Relaxed structures from a DFT study of the midpoint of the slip by 1/3[1-100] on (0001) in a random hcp Ti0.833Al0.167 alloy

They can include metastable forms and reference structures, such as a clean host or a free molecule. Learned potentials proposed many of the starting structures, and made any amorphous part.

The alloy (Al12Ti60, net moment 4.7 μB), relaxed in r2SCAN with the slip held at 50% of its length:
72
Lattice="8.706 -5.0264 0 0 10.0528 0 -0.7255 -0.4189 14.0167" pbc="T T T"
Al 7.975 -2.134 1.226
Ti 5.141 2.907 1.208
Ti 5.125 -2.135 1.289
Ti 6.569 0.425 1.301
Ti 7.962 3.047 1.318
Ti 3.533 5.356 1.319
Ti 6.411 5.429 1.282
Ti 0.79 0.365 1.354
Ti 3.668 0.436 1.389
Ti 2.166 2.81 1.364
Al 0.71 5.438 1.365
Ti 2.15 7.947 1.368
Ti 7.911 -3.773 3.542
Ti 3.615 -1.263 3.61
Ti 6.485 -1.321 3.575
Ti 5.19 1.251 3.597
Ti 0.725 3.749 3.624
Ti 3.677 3.652 3.601
Ti 6.541 3.792 3.609
Ti 4.912 6.292 3.64
Ti 2.197 1.198 3.715
Ti 8.031 1.313 3.667
Al 2.123 6.234 3.656
Al 0.683 8.804 3.664
Ti 7.983 -2.161 5.921
Ti 0.643 0.395 5.947
Ti 6.674 0.358 5.95
Al 2.178 2.949 5.948
Ti 5.038 2.952 5.945
Ti 6.4 5.478 5.945
Ti 2.193 8.074 5.948
Ti 5.073 -2.045 6.011
Ti 3.756 0.445 5.976
Ti 7.939 2.992 6.003
Al 0.732 5.498 5.966
Ti 3.523 5.461 6.004
Ti 2.17 1.275 8.205
Ti 5.23 1.334 8.232
Ti 7.949 -3.857 8.264
Ti 6.531 -1.261 8.344
Al 8.02 1.239 8.304
Ti 3.647 3.732 8.3
Ti 0.702 3.772 8.267
Ti 6.502 3.815 8.302
Ti 2.108 6.367 8.282
Ti 5.031 6.38 8.304
Al 0.755 8.805 8.269
Ti 3.619 -1.195 8.367
Al 5.095 -2.007 10.646
Ti 0.745 0.362 10.563
Ti 3.658 0.513 10.582
Ti 6.598 0.469 10.616
Ti 2.137 2.879 10.598
Al 5.105 2.943 10.585
Ti 8.03 2.912 10.606
Ti 0.775 5.386 10.642
Ti 6.465 5.441 10.629
Ti 3.632 5.458 10.568
Ti 7.945 -2.149 10.688
Ti 2.253 7.971 10.653
Ti 7.999 -3.865 12.872
Ti 5.082 -3.705 12.888
Al 6.544 -1.226 12.92
Ti 2.128 1.236 12.923
Ti 5.066 1.291 12.859
Ti 8.018 1.255 12.917
Ti 6.515 3.708 12.903
Ti 3.619 3.768 12.865
Al 3.661 -1.184 12.959
Ti 0.71 3.741 12.972
Ti 2.242 6.291 12.979
Ti 0.707 8.785 12.951

The alloy (Al12Ti60, net moment 5.1 μB), relaxed in r2SCAN with the slip held at 50% of its length:
72
Lattice="8.706 -5.0264 0 0 10.0528 0 0 -0.8377 14.0365" pbc="T T T"
Ti 5.799 -1.717 1.146
Ti 2.948 -1.667 1.153
Ti 7.313 0.824 1.223
Ti 1.416 0.937 1.235
Ti 5.808 3.24 1.172
Ti 2.875 3.359 1.24
Ti 4.394 5.78 1.171
Ti 7.215 5.773 1.217
Al 1.448 5.875 1.218
Ti 0.011 8.356 1.187
Al 8.662 -1.672 1.284
Ti 4.312 0.805 1.258
Ti 8.621 -4.219 3.634
Ti 4.343 -1.686 3.553
Ti 7.162 -1.713 3.641
Ti 5.913 0.839 3.591
Ti 4.388 3.264 3.597
Ti 7.237 3.385 3.603
Ti 0.028 5.832 3.649
Al 2.892 5.824 3.564
Ti 5.711 5.881 3.64
Al 1.424 8.383 3.623
Ti 2.889 0.798 3.677
Ti 1.485 3.338 3.681
Ti 1.403 -0.017 5.93
Ti 4.483 0.023 5.923
Ti 7.385 -0.041 5.936
Ti 0.001 2.469 5.906
Al 2.917 2.508 5.949
Ti 7.113 5.03 5.947
Ti 2.914 7.65 5.91
Ti 5.795 -2.473 5.997
Ti 5.768 2.523 5.952
Ti 8.654 2.595 5.96
Ti 4.242 5.04 5.964
Al 1.459 5.089 5.954
Ti 2.908 0.847 8.211
Ti 5.926 0.913 8.239
Ti 1.427 3.353 8.247
Ti 8.678 -4.275 8.281
Ti 4.351 -1.612 8.331
Ti 4.377 3.336 8.305
Ti 7.24 3.385 8.304
Al 0.038 5.856 8.276
Ti 2.841 5.943 8.271
Ti 5.742 5.952 8.296
Al 1.485 8.392 8.25
Ti 7.251 -1.686 8.355
Al 5.804 -2.442 10.641
Ti 1.421 -0.038 10.565
Ti 4.417 0.073 10.577
Ti 7.338 0.052 10.587
Ti 2.884 2.464 10.565
Al 5.838 2.517 10.583
Ti 1.488 4.946 10.584
Ti 4.354 5.04 10.575
Ti 7.196 5.044 10.613
Ti 0.058 7.52 10.555
Ti 2.954 7.568 10.634
Ti 8.687 -2.565 10.652
Al 7.269 -1.658 12.942
Al 4.376 -1.629 12.931
Ti 2.902 0.771 12.909
Ti 5.846 0.828 12.889
Ti 1.442 3.338 12.925
Ti 4.402 3.286 12.871
Ti 7.263 3.304 12.906
Ti 0.106 5.917 12.882
Ti 5.729 5.903 12.919
Ti 1.404 8.451 12.932
Ti 8.647 -4.15 12.977
Ti 2.904 5.787 13.001

The alloy (Al12Ti60, net moment 5.3 μB), relaxed in r2SCAN with the slip held at 50% of its length:
72
Lattice="8.706 -5.0264 0 0 10.0528 0 0.7255 -0.4189 14.0251" pbc="T T T"
Ti 5.84 -1.709 1.141
Ti 2.951 -1.645 1.13
Al 8.671 -1.68 1.218
Ti 4.41 0.813 1.212
Ti 2.891 3.27 1.187
Ti 5.818 3.295 1.175
Ti 8.711 3.396 1.208
Ti 4.242 5.754 1.249
Ti 7.14 5.813 1.199
Al 1.436 5.885 1.245
Ti 1.434 0.83 1.271
Ti 7.364 0.843 1.282
Ti 8.68 -3.328 3.469
Ti 4.351 -0.85 3.458
Ti 7.218 -0.904 3.518
Ti 2.918 1.609 3.519
Ti 5.843 1.638 3.521
Ti 1.435 4.168 3.485
Ti 4.346 4.161 3.508
Ti 7.298 4.177 3.504
Ti 5.683 6.694 3.55
Ti 8.717 1.676 3.649
Al 2.873 6.696 3.577
Al 1.437 9.216 3.589
Ti 3.662 -1.96 5.934
Ti 5.16 0.454 5.892
Ti 0.735 2.867 5.913
Al 3.634 2.932 5.896
Ti 6.488 2.98 5.94
Al 2.15 5.478 5.908
Ti 7.889 5.461 5.869
Ti 6.501 -2.051 5.964
Ti 8.064 0.343 5.95
Ti 2.155 0.406 5.982
Ti 4.99 5.493 5.998
Ti 0.704 7.993 6.022
Ti 3.63 1.289 8.183
Ti 6.667 1.339 8.214
Ti 2.155 3.76 8.246
Ti 6.507 -3.677 8.255
Ti 7.968 -1.273 8.348
Al 2.222 -1.238 8.262
Ti 5.097 -1.194 8.308
Ti 0.691 1.166 8.264
Ti 5.082 3.731 8.266
Ti 7.953 3.826 8.259
Al 0.755 6.248 8.265
Ti 3.535 6.376 8.251
Ti 0.78 7.934 10.536
Ti 3.682 -2.075 10.616
Al 6.534 -2.026 10.624
Ti 2.14 0.379 10.574
Ti 5.144 0.497 10.552
Ti 8.055 0.468 10.599
Ti 0.71 2.878 10.648
Ti 3.61 2.887 10.573
Al 6.561 2.942 10.554
Ti 2.214 5.375 10.568
Ti 5.085 5.457 10.558
Ti 7.924 5.463 10.601
Ti 5.138 3.725 12.849
Ti 2.134 -1.2 12.9
Al 5.112 -1.226 12.892
Al 8 -1.235 12.937
Ti 3.615 1.168 12.875
Ti 6.567 1.257 12.873
Ti 7.996 3.721 12.863
Ti 2.153 3.785 12.918
Ti 0.829 6.346 12.883
Ti 6.445 6.311 12.903
Ti 0.672 1.287 12.953
Ti 3.629 6.211 12.971

The alloy (Al12Ti60, net moment 2.2 μB), relaxed in r2SCAN with the slip held at 50% of its length:
72
Lattice="8.706 -5.0264 0 0 10.0528 0 -0.7255 0.4189 14.0286" pbc="T T T"
Ti 2.928 -1.67 1.137
Ti 5.836 3.282 1.138
Ti 5.835 -1.686 1.156
Ti 1.437 0.848 1.211
Ti 4.407 0.829 1.233
Ti 7.374 0.833 1.232
Ti 2.89 3.267 1.181
Al -0.032 3.352 1.211
Ti 4.244 5.717 1.237
Ti 7.14 5.83 1.178
Al 1.441 5.88 1.226
Ti -0.003 8.439 1.152
Ti 4.318 -0.861 3.518
Ti 7.17 -0.896 3.529
Ti -0.077 1.663 3.453
Ti 5.938 1.66 3.536
Ti 4.398 4.059 3.515
Ti 1.488 4.171 3.487
Ti 7.25 4.222 3.488
Al 2.854 6.676 3.529
Ti 5.655 6.724 3.547
Al 1.42 9.217 3.508
Ti 2.921 1.65 3.592
Ti 0.049 6.722 3.564
Ti 2.841 -1.614 5.824
Ti 1.422 0.838 5.789
Ti 4.422 0.853 5.833
Ti 0.021 3.323 5.752
Ti 5.775 3.372 5.841
Al 1.485 5.881 5.832
Ti 7.144 5.916 5.811
Ti -0.073 8.449 5.82
Ti 7.382 0.783 5.868
Al 2.926 3.331 5.88
Ti 4.301 5.903 5.874
Ti 5.78 -1.612 5.967
Ti 8.021 -3.015 8.187
Al 0.801 -0.437 8.207
Ti 5.091 2.185 8.193
Ti 6.549 4.643 8.235
Ti 2.106 7.16 8.237
Ti 5.061 -2.83 8.303
Ti 3.693 -0.37 8.307
Ti 2.182 2.063 8.265
Al 7.96 2.112 8.256
Ti 0.651 4.601 8.252
Ti 3.612 4.678 8.276
Ti 6.535 -0.438 8.383
Ti 0.66 1.202 10.514
Ti 6.595 1.321 10.543
Ti 2.172 3.73 10.536
Ti 8.044 3.736 10.511
Al 5.096 3.788 10.527
Ti 7.967 -1.325 10.627
Ti 2.247 -1.232 10.593
Al 5.081 -1.185 10.643
Ti 3.707 1.32 10.562
Ti 0.757 6.215 10.564
Ti 3.633 6.308 10.567
Ti 6.48 6.302 10.575
Ti 3.679 4.545 12.849
Ti 6.534 4.574 12.842
Ti 7.925 -2.904 12.936
Ti 0.686 -0.362 12.867
Al 3.648 -0.389 12.907
Al 6.56 -0.391 12.925
Ti 2.162 2.008 12.89
Ti 5.125 2.088 12.861
Ti 0.722 4.616 12.914
Ti -0.625 7.181 12.865
Ti 4.993 7.156 12.927
Ti 2.174 7.054 12.972

The alloy (Al12Ti60, net moment 7.3 μB), relaxed in r2SCAN with the slip held at 50% of its length:
72
Lattice="8.706 -5.0264 0 0 10.0528 0 0 0.8377 14.0443" pbc="T T T"
Ti 5.838 -1.71 1.128
Ti 5.838 3.278 1.11
Ti 8.701 3.418 1.13
Ti 2.925 8.401 1.124
Al 8.678 -1.681 1.198
Ti 1.439 0.842 1.203
Ti 4.421 0.834 1.229
Ti 7.367 0.832 1.246
Ti 2.886 3.267 1.158
Ti 4.247 5.735 1.232
Ti 7.133 5.825 1.167
Al 1.435 5.879 1.231
Ti 8.627 -3.364 3.447
Ti 4.323 -0.857 3.466
Ti 7.183 -0.882 3.497
Ti 2.936 1.633 3.544
Ti 5.935 1.65 3.523
Ti 4.394 4.065 3.45
Ti 1.486 4.19 3.487
Ti 7.272 4.206 3.456
Al 2.835 6.687 3.512
Ti 5.648 6.712 3.516
Al 1.423 9.218 3.497
Ti 0.031 6.723 3.579
Ti 1.391 0.816 5.791
Ti 0.007 3.298 5.773
Al 2.894 3.355 5.794
Ti 5.758 3.356 5.827
Ti 8.685 3.425 5.848
Ti 4.235 5.87 5.848
Ti 7.125 5.883 5.801
Ti 2.911 8.498 5.831
Ti 5.783 -1.65 5.894
Ti 7.401 0.81 5.926
Ti 4.488 0.869 5.874
Al 1.455 5.919 5.863
Ti 8.657 -3.403 8.097
Ti 2.9 1.748 8.068
Ti 1.441 4.223 8.117
Ti 4.307 4.182 8.1
Ti 7.257 4.188 8.098
Ti 5.734 6.689 8.128
Ti 2.913 6.8 8.149
Ti 7.284 -0.897 8.174
Ti 4.333 -0.774 8.195
Ti 5.902 1.694 8.234
Al 1.489 9.275 8.16
Al 0.044 6.73 8.287
Ti 7.229 -3.357 10.55
Ti 1.382 1.66 10.479
Ti 2.866 4.128 10.545
Ti 8.697 4.123 10.516
Al 5.798 4.163 10.469
Ti 4.427 6.715 10.544
Ti 2.967 -0.841 10.62
Al 5.836 -0.753 10.586
Ti 4.296 1.702 10.565
Ti 0.009 4.214 10.635
Ti 1.614 6.7 10.638
Ti 7.315 1.725 10.674
Ti 1.408 0.055 12.816
Ti 4.391 4.978 12.815
Ti 7.238 4.993 12.788
Ti 5.742 -2.492 12.91
Ti 8.666 -2.492 12.929
Al 4.384 0.033 12.903
Al 7.275 0.016 12.947
Ti 2.873 2.415 12.874
Ti 5.828 2.516 12.857
Ti 1.441 5.057 12.915
Ti 0.118 7.591 12.878
Ti 2.926 7.481 13.007

The alloy (Al12Ti60, net moment 1.6 μB), relaxed in r2SCAN with the slip held at 50% of its length:
72
Lattice="8.706 -5.0264 0 0 10.0528 0 0.7255 0.4189 14.0212" pbc="T T T"
Ti 5.844 -1.69 1.098
Ti 5.848 3.286 1.12
Ti 8.688 3.429 1.121
Ti 7.131 5.817 1.146
Ti 2.93 8.384 1.093
Al 8.686 -1.681 1.2
Ti 4.379 0.819 1.161
Ti 7.379 0.81 1.224
Ti 1.457 0.854 1.212
Ti 2.89 3.256 1.197
Ti 4.229 5.738 1.199
Al 1.447 5.895 1.204
Ti 4.325 -0.857 3.436
Ti 8.643 -3.366 3.458
Ti 7.172 -0.922 3.491
Ti 5.92 1.65 3.501
Ti 4.401 4.084 3.494
Ti 1.471 4.19 3.501
Ti 7.278 4.205 3.459
Al 2.841 6.676 3.495
Ti 5.624 6.722 3.504
Al 1.427 9.215 3.491
Ti 2.94 1.64 3.561
Ti 8.756 1.717 3.558
Ti 8.713 -1.735 5.783
Ti 1.408 0.813 5.791
Ti 7.39 0.785 5.843
Ti 4.476 0.864 5.796
Al 2.908 3.364 5.828
Ti 5.771 3.367 5.818
Ti 8.667 3.427 5.845
Al 1.453 5.924 5.845
Ti 7.113 5.896 5.775
Ti 2.919 8.482 5.792
Ti 5.786 -1.635 5.854
Ti 4.234 5.872 5.859
Ti 8.687 -3.458 8.127
Ti 2.875 1.704 8.099
Ti 1.426 4.214 8.15
Ti 7.234 4.229 8.138
Al 1.49 9.232 8.118
Ti 7.251 -0.874 8.223
Ti 4.368 -0.767 8.195
Al 8.734 1.653 8.181
Ti 5.949 1.779 8.15
Ti 4.4 4.164 8.219
Ti 2.823 6.77 8.166
Ti 5.731 6.785 8.152
Ti 1.486 0.804 10.442
Ti 4.422 0.957 10.359
Ti 2.924 3.331 10.438
Ti 8.777 3.338 10.407
Ti 7.197 5.911 10.425
Ti 8.705 -1.792 10.484
Al 5.775 -1.666 10.478
Ti 7.264 0.826 10.48
Al 5.877 3.372 10.524
Ti 1.435 5.782 10.539
Ti 4.338 5.907 10.475
Ti 2.943 8.437 10.477
Al 5.071 -0.397 12.779
Ti 3.632 2.04 12.85
Ti 7.932 4.597 12.752
Ti 0.791 7.209 12.848
Ti 6.483 -2.955 12.881
Ti 9.352 -2.922 12.941
Al 8.087 -0.403 12.89
Ti 2.108 -0.317 12.874
Ti 6.606 2.005 12.911
Ti 2.225 4.613 12.937
Ti 5.074 4.556 12.902
Ti 3.636 7.098 12.904

The alloy (Al12Ti60), relaxed in r2SCAN with the slip held at 50% of its length:
72
Lattice="8.7089 -5.0281 0 0 10.0562 0 -0.7257 -0.419 14.0128" pbc="T T T"
Al 6.474 5.376 1.227
Ti 5.144 -2.178 1.255
Ti 3.733 0.281 1.343
Al 0.837 0.409 1.321
Ti 2.102 2.979 1.316
Ti 8.02 2.987 1.268
Ti 3.553 5.401 1.348
Ti 0.641 5.474 1.261
Ti 7.993 -2.111 1.426
Ti 6.505 0.506 1.392
Ti 4.974 2.847 1.36
Ti 2.239 7.88 1.361
Ti 8.022 -3.948 3.562
Ti 3.726 -1.407 3.611
Ti 6.509 -1.194 3.622
Ti 2.189 1.27 3.606
Ti 7.915 1.336 3.619
Ti 0.732 3.8 3.649
Al 3.591 3.751 3.639
Ti 6.51 3.762 3.596
Ti 2.083 6.246 3.649
Ti 5.204 6.25 3.619
Ti 0.896 8.79 3.614
Al 5.03 1.251 3.654
Al 5.133 -2.079 5.941
Ti 0.765 0.368 5.94
Ti 5.006 2.98 5.935
Ti 3.618 5.432 5.927
Al 6.576 5.406 5.916
Ti 7.952 -2.184 5.955
Ti 3.68 0.429 5.97
Ti 6.511 0.537 5.978
Ti 8.106 2.922 5.998
Ti 2.118 2.973 6.018
Ti 0.587 5.379 5.951
Ti 2.282 7.967 5.98
Ti 5.134 1.342 8.249
Ti 2.123 6.329 8.229
Ti 5.069 6.319 8.191
Ti 7.949 -3.811 8.273
Ti 3.64 -1.213 8.252
Ti 6.554 -1.215 8.287
Ti 2.181 1.269 8.289
Al 8 1.271 8.284
Ti 0.674 3.761 8.336
Ti 3.574 3.77 8.304
Ti 6.489 3.798 8.255
Al 0.752 8.825 8.304
Ti 5.079 -2.067 10.547
Ti 6.437 5.471 10.547
Ti 0.701 0.445 10.649
Ti 6.586 0.416 10.619
Ti 3.711 0.519 10.616
Al 2.174 2.93 10.625
Ti 5.098 2.921 10.635
Al 8.003 2.972 10.556
Ti 0.773 5.423 10.611
Ti 3.555 5.518 10.567
Ti 7.971 -2.165 10.675
Ti 2.138 8.003 10.655
Ti 8.02 1.261 12.824
Ti 5.03 6.314 12.797
Ti 3.638 -1.214 12.86
Ti 2.193 1.276 12.918
Ti 0.715 3.732 12.916
Ti 3.588 3.799 12.897
Al 6.516 3.782 12.873
Ti 7.911 -3.776 12.981
Ti 6.517 -1.269 12.995
Ti 5.142 1.249 13.015
Ti 2.187 6.299 12.957
Al 0.744 8.839 12.992

The alloy (Al12Ti60), relaxed in r2SCAN with the slip held at 50% of its length:
72
Lattice="8.7089 -5.0281 0 0 10.0562 0 0 -0.838 13.9986" pbc="T T T"
Ti 2.832 3.296 1.132
Ti 8.704 -1.777 1.22
Ti 2.938 -1.652 1.19
Ti 5.828 -1.735 1.186
Ti 4.418 0.846 1.184
Ti 7.313 0.807 1.196
Ti 5.845 3.388 1.167
Ti 8.693 3.368 1.198
Al 7.204 -4.22 1.288
Al 1.498 0.807 1.278
Ti 1.407 5.827 1.309
Ti 4.246 5.812 1.257
Al 4.324 3.346 3.536
Ti 4.393 -1.733 3.591
Ti 7.296 -1.706 3.596
Ti 0.008 0.765 3.641
Al 5.816 0.795 3.588
Ti 1.408 3.347 3.607
Ti 7.32 3.343 3.647
Ti 1.515 8.376 3.572
Ti 2.948 0.829 3.681
Ti 2.821 5.844 3.697
Ti 5.844 5.808 3.698
Ti 0.007 5.919 3.696
Ti 8.684 -2.589 5.927
Al 5.848 -2.5 5.928
Ti 1.475 -0.061 5.91
Ti 4.443 0.015 5.931
Ti 7.236 0.111 5.93
Ti 2.842 2.564 5.946
Ti 5.732 2.557 5.888
Ti 4.336 5.007 5.928
Al 7.285 4.998 5.935
Ti 3.003 7.56 5.916
Ti 1.332 4.938 5.965
Ti 0.117 7.533 5.992
Ti 5.867 0.941 8.228
Ti 2.856 5.91 8.246
Ti 5.798 5.9 8.229
Ti 8.67 -4.246 8.266
Ti 4.357 -1.634 8.256
Ti 7.256 -1.619 8.277
Ti 2.919 0.86 8.297
Ti 1.405 3.325 8.32
Ti 4.292 3.357 8.283
Ti 7.212 3.379 8.261
Al 0.016 5.876 8.273
Al 1.492 8.396 8.265
Al 0.016 7.578 10.545
Ti 5.786 -2.516 10.553
Ti 1.434 0.027 10.566
Ti 7.314 0.028 10.578
Ti 4.448 0.083 10.572
Ti 0.004 2.433 10.589
Al 2.895 2.501 10.605
Ti 5.824 2.529 10.6
Ti 1.475 5.013 10.61
Ti 4.27 5.084 10.573
Ti 7.182 5.053 10.578
Ti 2.868 7.601 10.615
Ti 7.278 -1.662 12.889
Ti 4.394 -1.648 12.876
Ti 2.861 0.782 12.926
Ti 4.301 3.329 12.897
Ti 1.44 3.395 12.911
Al 7.251 3.4 12.913
Ti 0.017 5.937 12.892
Al 1.436 8.439 12.892
Ti 8.677 -4.22 12.958
Ti 5.88 0.846 12.982
Ti 5.781 5.784 12.95
Ti 2.884 5.91 12.984

The alloy (Al12Ti60), relaxed in r2SCAN with the slip held at 50% of its length:
72
Lattice="8.7089 -5.0281 0 0 10.0562 0 0.7257 -0.419 13.9938" pbc="T T T"
Ti 5.858 -1.793 1.205
Ti 8.737 -1.731 1.203
Ti 2.912 -1.617 1.221
Al 1.484 0.802 1.194
Ti 5.735 3.333 1.232
Ti 2.856 3.356 1.209
Ti 8.74 3.387 1.201
Al 7.225 5.805 1.193
Ti 4.45 0.73 1.268
Ti 7.26 0.89 1.287
Ti 4.299 5.8 1.315
Ti 1.369 5.861 1.256
Ti 8.725 -3.404 3.421
Ti 7.232 4.166 3.412
Ti 4.447 -0.966 3.526
Ti 1.514 -0.853 3.534
Ti 7.301 -0.807 3.472
Ti 2.889 1.611 3.468
Ti 1.477 4.227 3.528
Ti 5.914 6.608 3.53
Al 5.752 1.673 3.59
Ti 8.658 1.737 3.612
Al 4.325 4.171 3.622
Ti 2.884 6.716 3.554
Al 8.009 5.417 5.807
Al 6.568 -2.053 5.871
Ti 2.22 0.37 5.893
Ti 0.695 2.891 5.907
Ti 6.496 3.035 5.897
Ti 2.09 5.349 5.95
Ti 3.738 -2.061 5.961
Ti 5.131 0.444 6.025
Ti 8 0.513 6.004
Ti 3.558 2.842 6.002
Ti 5.054 5.477 6.024
Ti 0.773 7.906 6.017
Ti 6.57 -3.714 8.178
Ti 5.08 -1.256 8.239
Ti 7.971 -1.194 8.232
Ti 0.702 1.208 8.18
Ti 6.613 1.376 8.21
Ti 5.023 3.734 8.243
Ti 7.931 3.833 8.197
Ti 3.554 6.343 8.225
Al 2.196 -1.245 8.26
Ti 3.607 1.237 8.273
Ti 2.138 3.775 8.277
Al 0.754 6.292 8.276
Ti 6.531 -2.096 10.548
Ti 0.729 2.847 10.55
Ti 7.908 5.465 10.546
Al 0.727 8.009 10.538
Ti 3.579 -2.04 10.628
Ti 2.163 0.448 10.579
Ti 8.04 0.432 10.603
Ti 5.181 0.506 10.587
Al 3.622 2.924 10.572
Ti 6.55 2.945 10.614
Ti 2.201 5.437 10.614
Ti 4.994 5.509 10.567
Ti 5.123 -1.227 12.846
Al 2.166 -1.191 12.887
Ti 8.02 -1.241 12.869
Ti 0.671 1.239 12.882
Ti 3.645 1.232 12.877
Ti 2.169 3.76 12.859
Ti 5.004 3.785 12.857
Al 7.968 3.799 12.904
Ti 6.498 6.192 12.87
Ti 0.74 6.357 12.873
Ti 6.583 1.248 12.97
Ti 3.616 6.34 12.961

The alloy (Al12Ti60), relaxed in r2SCAN with the slip held at 50% of its length:
72
Lattice="8.7089 -5.0281 0 0 10.0562 0 -0.7257 0.419 13.9965" pbc="T T T"
Ti 5.876 -1.784 1.151
Ti 2.914 -1.619 1.165
Al 1.492 0.805 1.206
Ti 4.426 0.762 1.227
Ti 7.245 0.842 1.233
Ti 0.003 3.285 1.215
Ti 5.77 3.344 1.203
Ti 2.847 3.351 1.166
Ti 4.3 5.821 1.23
Al 7.237 5.788 1.221
Ti 1.362 5.862 1.214
Ti 0.032 8.424 1.209
Ti 5.926 -3.374 3.516
Ti 4.461 -0.991 3.521
Ti 7.226 -0.784 3.518
Ti 0.041 1.502 3.525
Ti 2.889 1.68 3.51
Al 5.765 1.669 3.523
Al 4.32 4.136 3.509
Ti 1.484 4.236 3.536
Ti 2.818 6.695 3.513
Ti 1.653 -0.826 3.555
Ti 7.191 4.185 3.565
Ti -0.076 6.75 3.579
Ti 4.322 5.804 5.73
Ti 4.357 0.811 5.828
Ti 7.185 0.921 5.81
Ti 5.733 3.324 5.794
Ti -0.007 3.38 5.752
Al 7.259 5.834 5.825
Ti 0.109 8.428 5.832
Al 5.907 -1.713 5.863
Ti 1.493 0.856 5.855
Ti 2.846 3.396 5.904
Ti 1.362 5.886 5.86
Ti 3.057 8.287 5.868
Ti 5.121 2.105 8.148
Ti 7.927 -2.912 8.168
Al 8.023 2.09 8.183
Ti 3.617 4.638 8.24
Ti 5.015 7.135 8.221
Ti 2.159 7.219 8.225
Al 0.728 -0.392 8.299
Ti 3.557 -0.351 8.329
Ti 6.526 -0.415 8.301
Ti 2.24 2.166 8.313
Ti 0.724 4.581 8.264
Ti 6.503 4.582 8.279
Ti 8.011 -1.354 10.517
Ti 5.061 -1.268 10.538
Ti 0.701 1.286 10.542
Ti 6.587 1.323 10.515
Al 8.001 3.799 10.533
Ti 3.533 6.345 10.536
Ti 6.46 6.302 10.503
Ti 2.15 -1.204 10.639
Ti 3.722 1.338 10.571
Al 2.173 3.775 10.57
Ti 5.088 3.784 10.573
Ti 0.738 6.258 10.605
Ti 7.928 -2.942 12.892
Ti 3.681 -0.398 12.879
Ti 6.59 -0.383 12.861
Al 0.699 -0.348 12.879
Ti 2.173 2.049 12.893
Ti 5.14 2.094 12.94
Ti 7.986 2.176 12.856
Ti 0.718 4.596 12.859
Ti 3.559 4.607 12.86
Al 6.517 4.647 12.905
Ti 5.053 7.023 12.879
Ti 2.156 7.173 12.956

The alloy (Al12Ti60), relaxed in r2SCAN with the slip held at 50% of its length:
72
Lattice="8.7089 -5.0281 0 0 10.0562 0 0 0.838 13.9877" pbc="T T T"
Ti 2.858 3.361 1.128
Ti 5.87 -1.781 1.157
Al 1.507 0.803 1.178
Ti 4.433 0.75 1.24
Ti 0.014 3.285 1.207
Ti 5.756 3.341 1.209
Ti 4.291 5.822 1.244
Al 7.231 5.794 1.213
Ti 1.358 5.863 1.2
Ti 0.025 8.424 1.204
Ti 2.916 8.414 1.168
Ti 7.247 0.859 1.265
Ti 4.445 -0.986 3.493
Ti 7.241 -0.787 3.49
Ti 0.048 1.513 3.484
Ti 2.909 1.678 3.464
Al 5.771 1.676 3.535
Ti 1.453 4.213 3.484
Al 4.315 4.166 3.498
Ti 7.238 4.18 3.515
Ti 2.817 6.684 3.513
Ti 5.931 6.668 3.532
Ti 1.608 9.213 3.515
Ti 8.631 1.745 3.562
Ti 8.673 -1.77 5.805
Al 5.846 -1.663 5.829
Ti 4.4 0.838 5.838
Ti 5.743 3.402 5.803
Ti 1.336 5.801 5.845
Al 7.291 5.831 5.835
Ti 4.35 5.861 5.797
Ti 1.494 0.79 5.859
Ti 7.234 0.945 5.892
Ti 2.86 3.394 5.863
Ti 0.106 8.386 5.89
Ti 3.002 8.373 5.871
Ti 4.384 -0.762 8.135
Ti 7.236 -0.786 8.147
Ti 2.923 1.702 8.106
Ti 5.799 1.816 8.104
Ti 1.334 4.158 8.105
Ti 4.371 4.238 8.111
Ti 7.203 4.199 8.133
Ti 2.869 6.708 8.111
Ti 5.799 6.781 8.124
Ti 0.008 1.593 8.212
Al -0.001 6.69 8.167
Al 1.506 9.192 8.214
Ti 5.789 -0.917 10.521
Ti 8.671 -0.921 10.541
Ti 4.437 1.694 10.517
Al 2.903 4.205 10.465
Ti 4.265 6.716 10.522
Al 0.006 9.331 10.525
Ti 7.164 -3.367 10.554
Ti 2.889 -0.765 10.643
Ti 7.277 1.706 10.59
Ti 1.478 1.773 10.604
Ti 5.881 4.15 10.625
Ti 1.465 6.779 10.582
Ti 4.412 0.026 12.82
Ti 7.302 0.019 12.838
Ti 2.92 2.49 12.829
Ti 8.696 2.605 12.828
Ti 1.445 5 12.759
Ti 4.281 5.037 12.782
Ti 8.657 -2.51 12.88
Al 1.434 0.068 12.867
Ti 5.851 2.496 12.944
Al 7.244 5.066 12.895
Ti 5.775 7.446 12.863
Ti 2.893 7.579 12.916
